Relaxed structures from a DFT study of these cases:
- an O vacancy near the interface of Al2O3 on Al0.25Ga0.75N(0001)
- an O vacancy with added 2 F near the interface of Al2O3 on Al0.25Ga0.75N(0001)

They can include metastable forms and reference structures, such as a clean host or a free molecule. Learned potentials proposed many of the starting structures, and made any amorphous part.

A periodic cell (Al71FGa56H4N75O79, charge -1), relaxed in HSE06:
286
Lattice="11.4785 0 0 -0.4415 11.47 0 -0.3357 -0.4538 23.5157" pbc="T T T"
N 3.516 0.898 0.001
N 5.594 3.186 0.056
N 2.558 4.007 0.085
N 10.966 4.799 0.094
N 7.862 5.504 0.094
N 0.815 10.081 0.096
N 0.374 1.683 0.197
N 8.745 2.405 0.169
N 6.94 8.6 0.202
N 6.55 0.167 0.328
N 4.737 6.304 0.256
N 1.751 7.083 0.292
N 10.058 7.839 0.332
N 3.956 9.326 0.281
N 9.126 10.926 0.339
Al 5.188 1.464 0.722
Ga 2.204 2.193 0.687
Ga 10.5 3.018 0.74
Ga 7.367 3.726 0.689
Ga 4.328 4.469 0.763
Ga 1.238 5.247 0.774
Ga 9.597 5.993 0.802
Ga 6.563 6.771 0.799
Ga 2.581 10.638 0.751
Ga 10.971 11.343 0.804
Al 8.296 0.725 0.882
Al 3.496 7.576 0.869
Ga 0.369 8.344 0.863
Ga 8.686 9.094 0.899
Al 5.677 9.839 0.865
N 5.176 1.398 2.673
N 2.16 2.175 2.683
N 10.523 2.974 2.702
N 7.403 3.73 2.694
N 4.319 4.493 2.731
N 1.246 5.303 2.745
N 2.557 10.676 2.721
N 8.246 0.686 2.764
N 9.62 6.014 2.767
N 6.532 6.804 2.755
N 3.401 7.564 2.753
N 0.398 8.306 2.805
N 8.732 9.092 2.82
N 5.666 9.894 2.755
N 10.953 11.375 2.752
Al 6.505 0.188 3.333
Al 3.444 0.939 3.324
Ga 0.374 1.704 3.339
Ga 8.742 2.48 3.344
Ga 5.642 3.197 3.313
Ga 2.551 3.978 3.331
Ga 4.758 6.285 3.35
Ga 3.871 9.373 3.343
Ga 10.959 4.749 3.37
Ga 7.84 5.505 3.355
Al 1.684 7.041 3.372
Ga 10.072 7.806 3.379
Ga 6.959 8.584 3.406
Ga 0.815 10.119 3.388
Ga 9.169 10.893 3.385
N 6.518 0.182 5.237
N 3.401 0.902 5.246
N 0.311 1.725 5.303
N 8.78 2.479 5.308
N 5.641 3.217 5.275
N 2.54 3.979 5.29
N 10.926 4.709 5.335
N 7.81 5.547 5.312
N 4.793 6.317 5.311
N 1.663 7.035 5.273
N 10.033 7.839 5.332
N 3.838 9.39 5.297
N 0.824 10.129 5.337
N 9.17 10.84 5.342
N 6.986 8.566 5.359
Ga 11.388 -0.078 5.947
Ga 8.283 0.683 5.913
Ga 5.171 1.434 5.89
Ga 2.093 2.196 5.933
Al 10.501 2.96 5.934
Ga 7.411 3.736 5.908
Ga 4.315 4.509 5.88
Ga 1.22 5.254 5.942
Ga 9.603 6.027 5.914
Al 6.528 6.808 5.905
Ga 3.427 7.584 5.909
Ga 0.345 8.328 5.926
Al 8.733 9.086 5.924
Ga 5.629 9.872 5.907
Al 2.55 10.636 5.912
N 5.149 1.451 7.842
N 10.487 2.907 7.846
N 4.258 4.5 7.822
N 6.524 6.808 7.796
N 8.746 9.095 7.819
N 2.563 10.611 7.812
N -0.065 -0.05 7.905
N 8.274 0.707 7.873
N 2.047 2.232 7.912
N 7.424 3.705 7.862
N 1.241 5.231 7.918
N 9.61 6.014 7.856
N 3.426 7.626 7.865
N 0.34 8.316 7.875
N 5.578 9.88 7.856
Al 8.734 2.453 8.444
Ga 5.611 3.241 8.431
Ga 4.749 6.298 8.411
Ga 6.953 8.62 8.431
Ga 6.488 0.198 8.492
Ga 3.385 0.926 8.497
Al 0.317 1.691 8.527
Al 2.561 3.975 8.468
Ga 10.897 4.72 8.494
Ga 7.834 5.525 8.461
Ga 1.67 7.058 8.501
Ga 10.052 7.793 8.502
Al 3.849 9.383 8.461
Ga 0.805 10.095 8.516
Ga 9.186 10.883 8.48
N 8.746 2.475 10.324
N 4.755 6.276 10.334
N 5.574 3.28 10.366
N 2.631 3.989 10.374
N 7.8 5.538 10.41
N 10.053 7.757 10.449
N 6.923 8.7 10.365
N 3.843 9.421 10.359
N 9.197 10.873 10.42
N 6.438 0.214 10.453
N 3.348 0.898 10.462
N 0.277 1.681 10.474
N 10.858 4.698 10.46
N 1.68 7.037 10.473
N 0.846 10.043 10.473
Ga 7.374 3.72 10.906
Ga 1.215 5.208 10.878
Ga 8.268 0.685 11.027
Ga 5.097 1.525 11.026
Ga 2.06 2.236 11.043
Al 10.426 2.933 11.021
Al 4.353 4.563 10.994
Ga 6.492 6.867 10.951
Ga 3.482 7.603 10.962
Ga 8.733 9.101 10.997
Al 5.582 9.914 10.979
Ga -0.077 -0.195 11.146
Al 2.537 10.61 11.098
Ga 9.526 6.006 11.178
Ga 0.327 8.265 11.152
H 8.329 0.684 12.558
O 7.261 3.375 12.733
O 1.117 5.003 12.701
O 6.603 7.333 12.715
O 5.333 9.909 12.722
O 4.677 2.047 12.829
O 10.334 2.998 12.836
O 4.659 4.757 12.776
O 3.875 7.494 12.76
O 9.051 8.931 12.813
O 1.841 2.453 12.938
O -0.252 10.641 12.912
O 2.573 10.806 12.896
O 9.001 6.086 13.017
O 0.219 7.865 13.05
Al 5.62 3.386 13.647
Al 0.453 3.566 13.621
Al 8.16 7.617 13.565
Al 8.675 2.861 13.727
Al 5.333 8.283 13.687
Al 3.955 6.067 13.803
Al 0.797 6.36 13.792
Al 4.136 10.703 13.814
Al 10.555 9.181 13.943
Al 3.259 2.169 13.98
Al 1.489 -0.268 14.147
O 8.531 1.26 14.534
O -0.378 5.315 14.602
O 2.376 6.205 14.642
O 6.96 8.537 14.745
O 5.378 0.438 14.818
O 0.211 0.896 14.751
Al 9.331 5.678 14.836
O 4.244 9.288 14.848
O 4.107 3.463 14.912
O 5.099 6.779 14.896
O 2.925 0.75 15.005
O 8.979 3.93 15.041
O 9.598 7.585 14.994
Al 10.009 0.451 15.137
O 6.647 2.916 15.07
O 0.676 9.73 15.128
O 9.415 10.189 15.078
O 0.856 3.344 15.329
Al 6.91 1.086 15.404
O 7.505 5.839 15.556
Al 7.971 9.533 15.839
Al 6.496 7.228 16.006
Al 7.458 4.121 16.189
Al 0.424 1.879 16.306
O 7.165 10.997 16.338
Al 4.352 0.793 16.419
Al -0.083 4.689 16.353
Al 2.327 6.405 16.418
Al 4.005 9.036 16.54
O 10.196 1.311 16.64
Al 4.253 3.818 16.676
O 2.454 8.169 16.7
O 9.761 5.653 16.797
Al 0.969 9.255 16.8
O 0.734 6.108 16.879
Al 9.656 7.455 16.937
O 6.047 1.336 17.02
O 7.985 8.167 16.976
F 1.304 0.6 17.139
O 5.891 4.36 17.24
O 5.294 7.956 17.206
O 3.641 2.259 17.318
O 3.3 5.219 17.262
O 10.802 8.798 17.315
O 3.911 10.65 17.282
O -0.102 3.272 17.522
O 8.484 3.692 17.65
Al 7.086 0.271 17.875
Al 9.581 2.356 17.918
O 1.544 9.848 18.432
O 8.45 1.03 18.566
Al 9.122 5.199 18.57
O 9.74 7.054 18.831
Al 5.086 7.6 18.934
Al 5.913 4.543 19.047
Al 10.318 9.269 18.986
Al 3.238 2.294 19.144
O 5.905 10.662 19.053
Al 1.501 -0.027 19.232
Al 2.951 5.382 19.246
O 8.7 9.996 19.241
Al 4.104 10.529 19.213
O -0.654 10.976 19.219
O 2.199 3.843 19.292
O 4.695 5.938 19.301
O 1.685 6.652 19.323
O 3.739 8.717 19.26
O 1.493 1.693 19.364
Al 0.411 3.134 19.366
O 3.53 0.463 19.516
O 10.373 2.116 19.49
O 10.693 4.788 19.482
Al 1.925 8.418 19.55
Al 9.795 0.411 19.571
O 4.883 3.197 19.603
O 7.547 5.104 19.582
Al -0.17 6.541 19.659
Al 7.121 9.605 19.731
O 6.502 8.017 19.813
O 0.093 8.436 19.983
O 1.196 11.018 21.087
O 3.048 5.157 21.243
O 4.033 10.477 21.24
O 9.272 0.518 21.304
O 6.738 1.987 21.27
O 0.548 3.493 21.254
O 3.436 2.229 21.366
Al 5.271 2.874 21.438
O 10.815 6.281 21.432
O 2.054 8.526 21.379
Al 3.225 0.348 21.502
O 8.929 3.778 21.496
O 5.814 4.705 21.485
Al 7.601 5.054 21.521
O 7.237 9.677 21.503
Al 10.605 4.454 21.637
O 8.024 6.848 21.616
O 4.848 7.561 21.629
Al 2.254 3.61 21.673
O 10.027 9.189 21.67
Al 0.486 9.47 21.668
Al 8.357 2.048 21.784
Al 6.633 7.997 21.764
Al 4.495 5.831 21.911
Al 3.671 8.896 21.929
Al 9.642 7.448 22.015
Al 8.752 10.387 22.033
H 0.034 1.214 22.693
H 6.234 -0.314 22.819
H 1.408 6.664 22.788
